Relaxed surfaces of Ni2Pt3 (I4/mmm)

Miller indices refer to the conventional cell with roughly a = 2.7 Å, c = 18.4 Å. A slab's termination, or an adsorbate's site, needn't be the most stable one. Unless it was free, the lattice is the bulk crystal's, which may come from another functional.

A (105) slab (8 Ni and 12 Pt atoms, net moment 10.8 μB), relaxed in RPBE:
20
Lattice="2.7561 0 0 -1.3781 11.6031 0 0 0 21.0133" pbc="T T F"
Pt 0 2.923 7.147
Ni 1.378 0.618 7.195
Pt 1.378 5.388 7.232
Pt 1.378 9.955 7.212
Ni 0 7.627 7.268
Pt 0 1.267 9.335
Ni 0 6.036 9.419
Pt 1.378 8.314 9.423
Ni 0 10.596 9.367
Pt 1.378 3.786 9.507
Pt 1.378 11.237 11.506
Ni 0 4.427 11.646
Pt 1.378 6.709 11.59
Ni 0 8.987 11.594
Pt 1.378 2.153 11.678
Ni 0 7.396 13.745
Ni 0 2.802 13.818
Pt 1.378 5.068 13.802
Pt 1.378 9.635 13.782
Pt 1.378 0.497 13.867

A (105) slab with H added as an adsorbate (1 H, 24 Ni and 36 Pt atoms, net moment 31.6 μB), relaxed in RPBE with the first 30 atoms held:
61
Lattice="8.2683 0 0 -1.3781 11.6031 0 0 0 21.0133" pbc="T T F"
Ni 1.378 0.618 5.945
Ni 4.134 0.618 5.945
Ni 6.89 0.618 5.945
Pt 0 2.923 5.897
Pt 2.756 2.923 5.897
Pt 5.512 2.923 5.897
Pt 1.378 5.388 5.982
Pt 4.134 5.388 5.982
Pt 6.89 5.388 5.982
Ni 0 7.627 6.018
Ni 2.756 7.627 6.018
Ni 5.512 7.627 6.018
Pt 1.378 9.955 5.962
Pt 4.134 9.955 5.962
Pt 6.89 9.955 5.962
Pt 0 1.267 8.085
Pt 2.756 1.267 8.085
Pt 5.512 1.267 8.085
Ni 0 10.596 8.117
Ni 2.756 10.596 8.117
Ni 5.512 10.596 8.117
Ni 0 6.036 8.169
Ni 2.756 6.036 8.169
Ni 5.512 6.036 8.169
Pt 1.378 8.314 8.173
Pt 4.134 8.314 8.173
Pt 6.89 8.314 8.173
Pt 1.378 3.786 8.257
Pt 4.134 3.786 8.257
Pt 6.89 3.786 8.257
Pt 1.378 6.711 10.339
Pt 4.134 6.712 10.339
Pt 6.889 6.714 10.339
Ni 0 8.991 10.341
Ni 2.755 8.99 10.341
Ni 5.512 8.993 10.342
Pt 1.378 11.244 10.261
Pt 4.128 11.245 10.263
Pt 6.896 11.245 10.263
Pt 1.378 2.154 10.433
Pt 4.132 2.154 10.433
Pt 6.889 2.154 10.424
Ni 0 4.43 10.394
Ni 2.756 4.425 10.397
Ni 5.511 4.429 10.394
Pt 1.375 5.07 12.547
Pt 4.135 5.071 12.548
Pt 6.889 5.08 12.549
Ni -0.006 7.393 12.494
Ni 2.759 7.391 12.494
Ni 5.512 7.394 12.494
Pt 1.378 9.616 12.527
Pt 4.132 9.63 12.53
Pt 6.891 9.631 12.53
Pt 6.889 0.492 12.614
Ni -0.026 2.815 12.564
Ni 2.755 2.832 12.58
Ni 5.536 2.814 12.564
Pt 1.34 0.486 12.66
Pt 4.169 0.486 12.66
H 2.755 1.216 13.51

A (105) slab with H added as an adsorbate (1 H, 24 Ni and 36 Pt atoms, net moment 31.7 μB), relaxed in RPBE with the first 30 atoms held:
61
Lattice="8.2683 0 0 -1.3781 11.6031 0 0 0 21.0133" pbc="T T F"
Ni 1.378 0.618 5.945
Ni 4.134 0.618 5.945
Ni 6.89 0.618 5.945
Pt 0 2.923 5.897
Pt 2.756 2.923 5.897
Pt 5.512 2.923 5.897
Pt 1.378 5.388 5.982
Pt 4.134 5.388 5.982
Pt 6.89 5.388 5.982
Ni 0 7.627 6.018
Ni 2.756 7.627 6.018
Ni 5.512 7.627 6.018
Pt 1.378 9.955 5.962
Pt 4.134 9.955 5.962
Pt 6.89 9.955 5.962
Pt 0 1.267 8.085
Pt 2.756 1.267 8.085
Pt 5.512 1.267 8.085
Ni 0 10.596 8.117
Ni 2.756 10.596 8.117
Ni 5.512 10.596 8.117
Ni 0 6.036 8.169
Ni 2.756 6.036 8.169
Ni 5.512 6.036 8.169
Pt 1.378 8.314 8.173
Pt 4.134 8.314 8.173
Pt 6.89 8.314 8.173
Pt 1.378 3.786 8.257
Pt 4.134 3.786 8.257
Pt 6.89 3.786 8.257
Pt 1.378 6.706 10.349
Pt 4.132 6.709 10.338
Pt 6.891 6.711 10.339
Ni 0 8.987 10.342
Ni 2.756 8.987 10.342
Ni 5.51 8.988 10.34
Pt 1.379 11.238 10.252
Pt 4.134 11.243 10.256
Pt 6.888 11.238 10.253
Pt 1.377 2.15 10.426
Pt 4.129 2.16 10.439
Pt 6.893 2.16 10.438
Ni 0.001 4.427 10.397
Ni 2.754 4.426 10.397
Ni 5.512 4.43 10.389
Pt 4.147 5.071 12.545
Pt 6.874 5.073 12.545
Ni 0 7.399 12.491
Ni 2.757 7.399 12.491
Ni 5.508 7.397 12.493
Pt 1.38 9.633 12.529
Pt 4.134 9.636 12.529
Pt 6.886 9.631 12.528
Pt 1.376 0.467 12.607
Pt 4.132 0.495 12.617
Pt 6.889 0.497 12.618
Ni 0.003 2.789 12.595
Ni 2.749 2.788 12.596
Ni 5.512 2.802 12.575
Pt 1.377 5.095 12.584
H 1.378 3.586 13.479

A (105) slab with H added as an adsorbate (1 H, 24 Ni and 36 Pt atoms, net moment 31.5 μB), relaxed in RPBE with the first 30 atoms held:
61
Lattice="8.2683 0 0 -1.3781 11.6031 0 0 0 21.0133" pbc="T T F"
Ni 1.378 0.618 5.945
Ni 4.134 0.618 5.945
Ni 6.89 0.618 5.945
Pt 0 2.923 5.897
Pt 2.756 2.923 5.897
Pt 5.512 2.923 5.897
Pt 1.378 5.388 5.982
Pt 4.134 5.388 5.982
Pt 6.89 5.388 5.982
Ni 0 7.627 6.018
Ni 2.756 7.627 6.018
Ni 5.512 7.627 6.018
Pt 1.378 9.955 5.962
Pt 4.134 9.955 5.962
Pt 6.89 9.955 5.962
Pt 0 1.267 8.085
Pt 2.756 1.267 8.085
Pt 5.512 1.267 8.085
Ni 0 10.596 8.117
Ni 2.756 10.596 8.117
Ni 5.512 10.596 8.117
Ni 0 6.036 8.169
Ni 2.756 6.036 8.169
Ni 5.512 6.036 8.169
Pt 1.378 8.314 8.173
Pt 4.134 8.314 8.173
Pt 6.89 8.314 8.173
Pt 1.378 3.786 8.257
Pt 4.134 3.786 8.257
Pt 6.89 3.786 8.257
Pt 1.378 6.715 10.339
Pt 4.134 6.71 10.338
Pt 6.89 6.712 10.34
Ni -0.001 8.992 10.34
Ni 2.756 8.992 10.342
Ni 5.513 8.991 10.342
Pt 1.375 11.245 10.259
Pt 4.134 11.243 10.254
Pt 6.892 11.244 10.26
Pt 1.377 2.149 10.421
Pt 4.13 2.159 10.436
Pt 6.893 2.159 10.436
Ni 0.003 4.427 10.397
Ni 2.752 4.426 10.397
Ni 5.512 4.429 10.393
Pt 1.376 5.104 12.549
Pt 4.132 5.065 12.547
Pt 6.89 5.067 12.546
Ni -0.007 7.405 12.492
Ni 2.766 7.401 12.494
Ni 5.507 7.394 12.494
Pt 1.375 9.64 12.528
Pt 4.135 9.633 12.531
Pt 6.89 9.64 12.529
Pt 4.148 0.49 12.614
Pt 6.874 0.491 12.614
Ni 0.017 2.822 12.593
Ni 2.738 2.821 12.592
Ni 5.511 2.805 12.571
Pt 1.377 0.483 12.679
H 1.375 2 13.502

A (105) slab with S added as an adsorbate (24 Ni, 36 Pt and 1 S atoms, net moment 30.8 μB), relaxed in RPBE with the first 30 atoms held:
61
Lattice="8.2683 0 0 -1.3781 11.6031 0 0 0 21.0133" pbc="T T F"
Ni 1.378 0.618 5.945
Ni 4.134 0.618 5.945
Ni 6.89 0.618 5.945
Pt 0 2.923 5.897
Pt 2.756 2.923 5.897
Pt 5.512 2.923 5.897
Pt 1.378 5.388 5.982
Pt 4.134 5.388 5.982
Pt 6.89 5.388 5.982
Ni 0 7.627 6.018
Ni 2.756 7.627 6.018
Ni 5.512 7.627 6.018
Pt 1.378 9.955 5.962
Pt 4.134 9.955 5.962
Pt 6.89 9.955 5.962
Pt 0 1.267 8.085
Pt 2.756 1.267 8.085
Pt 5.512 1.267 8.085
Ni 0 10.596 8.117
Ni 2.756 10.596 8.117
Ni 5.512 10.596 8.117
Ni 0 6.036 8.169
Ni 2.756 6.036 8.169
Ni 5.512 6.036 8.169
Pt 1.378 8.314 8.173
Pt 4.134 8.314 8.173
Pt 6.89 8.314 8.173
Pt 1.378 3.786 8.257
Pt 4.134 3.786 8.257
Pt 6.89 3.786 8.257
Pt 4.13 6.704 10.336
Pt 6.893 6.705 10.337
Ni 0.003 8.981 10.339
Ni 2.752 8.98 10.339
Ni 5.511 8.985 10.338
Pt 1.378 11.239 10.254
Pt 4.133 11.241 10.253
Pt 6.89 11.241 10.254
Pt 1.377 2.152 10.433
Pt 4.127 2.16 10.447
Pt 6.895 2.16 10.447
Ni 0.004 4.422 10.403
Ni 2.751 4.422 10.403
Ni 5.512 4.424 10.39
Pt 1.377 6.692 10.358
Pt 4.163 5.081 12.545
Pt 6.86 5.081 12.545
Ni -0.005 7.399 12.492
Ni 2.76 7.399 12.491
Ni 5.512 7.397 12.493
Pt 1.378 9.629 12.527
Pt 4.135 9.622 12.529
Pt 6.887 9.625 12.527
Pt 1.376 0.443 12.622
Pt 4.144 0.463 12.616
Pt 6.878 0.463 12.616
Ni -0.063 2.75 12.646
Ni 2.816 2.751 12.647
Ni 5.51 2.783 12.575
Pt 1.378 5.143 12.621
S 1.376 3.389 14.118

A (105) slab with S added as an adsorbate (24 Ni, 36 Pt and 1 S atoms, net moment 30.8 μB), relaxed in RPBE with the first 30 atoms held:
61
Lattice="8.2683 0 0 -1.3781 11.6031 0 0 0 21.0133" pbc="T T F"
Ni 1.378 0.618 5.945
Ni 4.134 0.618 5.945
Ni 6.89 0.618 5.945
Pt 0 2.923 5.897
Pt 2.756 2.923 5.897
Pt 5.512 2.923 5.897
Pt 1.378 5.388 5.982
Pt 4.134 5.388 5.982
Pt 6.89 5.388 5.982
Ni 0 7.627 6.018
Ni 2.756 7.627 6.018
Ni 5.512 7.627 6.018
Pt 1.378 9.955 5.962
Pt 4.134 9.955 5.962
Pt 6.89 9.955 5.962
Pt 0 1.267 8.085
Pt 2.756 1.267 8.085
Pt 5.512 1.267 8.085
Ni 0 10.596 8.117
Ni 2.756 10.596 8.117
Ni 5.512 10.596 8.117
Ni 0 6.036 8.169
Ni 2.756 6.036 8.169
Ni 5.512 6.036 8.169
Pt 1.378 8.314 8.173
Pt 4.134 8.314 8.173
Pt 6.89 8.314 8.173
Pt 1.378 3.786 8.257
Pt 4.134 3.786 8.257
Pt 6.89 3.786 8.257
Pt 1.379 6.713 10.333
Pt 4.133 6.717 10.332
Pt 6.89 6.713 10.336
Ni 0.002 8.995 10.335
Ni 2.755 9.004 10.335
Ni 5.511 8.996 10.335
Pt 6.89 11.248 10.271
Pt 1.363 11.259 10.286
Pt 4.149 11.259 10.287
Pt 1.371 2.154 10.437
Pt 4.134 2.152 10.418
Pt 6.896 2.155 10.437
Ni -0.001 4.423 10.407
Ni 2.753 4.429 10.394
Ni 5.514 4.431 10.394
Pt 1.381 5.103 12.549
Pt 4.133 5.102 12.549
Pt 6.886 5.1 12.55
Ni 0.01 7.393 12.492
Ni 2.757 7.399 12.49
Ni 5.499 7.391 12.494
Pt 1.38 9.618 12.53
Pt 4.132 9.614 12.529
Pt 6.89 9.584 12.516
Pt 4.132 0.488 12.618
Ni 2.811 2.84 12.55
Ni 5.454 2.842 12.551
Ni 0.001 2.884 12.625
Pt 1.451 0.466 12.704
Pt 6.814 0.466 12.702
S -0.002 1.412 14.179

A (105) slab with S added as an adsorbate (24 Ni, 36 Pt and 1 S atoms, net moment 30.6 μB), relaxed in RPBE with the first 30 atoms held:
61
Lattice="8.2683 0 0 -1.3781 11.6031 0 0 0 21.0133" pbc="T T F"
Ni 1.378 0.618 5.945
Ni 4.134 0.618 5.945
Ni 6.89 0.618 5.945
Pt 0 2.923 5.897
Pt 2.756 2.923 5.897
Pt 5.512 2.923 5.897
Pt 1.378 5.388 5.982
Pt 4.134 5.388 5.982
Pt 6.89 5.388 5.982
Ni 0 7.627 6.018
Ni 2.756 7.627 6.018
Ni 5.512 7.627 6.018
Pt 1.378 9.955 5.962
Pt 4.134 9.955 5.962
Pt 6.89 9.955 5.962
Pt 0 1.267 8.085
Pt 2.756 1.267 8.085
Pt 5.512 1.267 8.085
Ni 0 10.596 8.117
Ni 2.756 10.596 8.117
Ni 5.512 10.596 8.117
Ni 0 6.036 8.169
Ni 2.756 6.036 8.169
Ni 5.512 6.036 8.169
Pt 1.378 8.314 8.173
Pt 4.134 8.314 8.173
Pt 6.89 8.314 8.173
Pt 1.378 3.786 8.257
Pt 4.134 3.786 8.257
Pt 6.89 3.786 8.257
Pt 4.133 11.243 10.246
Pt 1.377 6.708 10.342
Pt 4.133 6.718 10.336
Pt 6.891 6.716 10.336
Ni 0.001 8.994 10.337
Ni 2.748 8.994 10.341
Ni 5.518 8.996 10.34
Pt 1.369 11.253 10.273
Pt 6.899 11.254 10.273
Pt 1.377 2.154 10.423
Pt 4.131 2.165 10.441
Pt 6.892 2.164 10.441
Ni -0.001 4.427 10.395
Ni 2.756 4.427 10.395
Ni 5.512 4.435 10.387
Pt 1.376 5.093 12.549
Pt 4.145 5.095 12.544
Pt 6.879 5.092 12.544
Ni 0 7.396 12.493
Ni 2.754 7.393 12.493
Ni 5.512 7.398 12.494
Pt 1.374 9.632 12.533
Pt 4.132 9.62 12.526
Pt 6.892 9.629 12.532
Pt 4.166 0.467 12.606
Pt 6.856 0.466 12.606
Ni -0.085 2.817 12.637
Ni 2.84 2.819 12.635
Ni 5.511 2.812 12.571
Pt 1.376 0.465 12.736
S 1.379 2.31 14.121
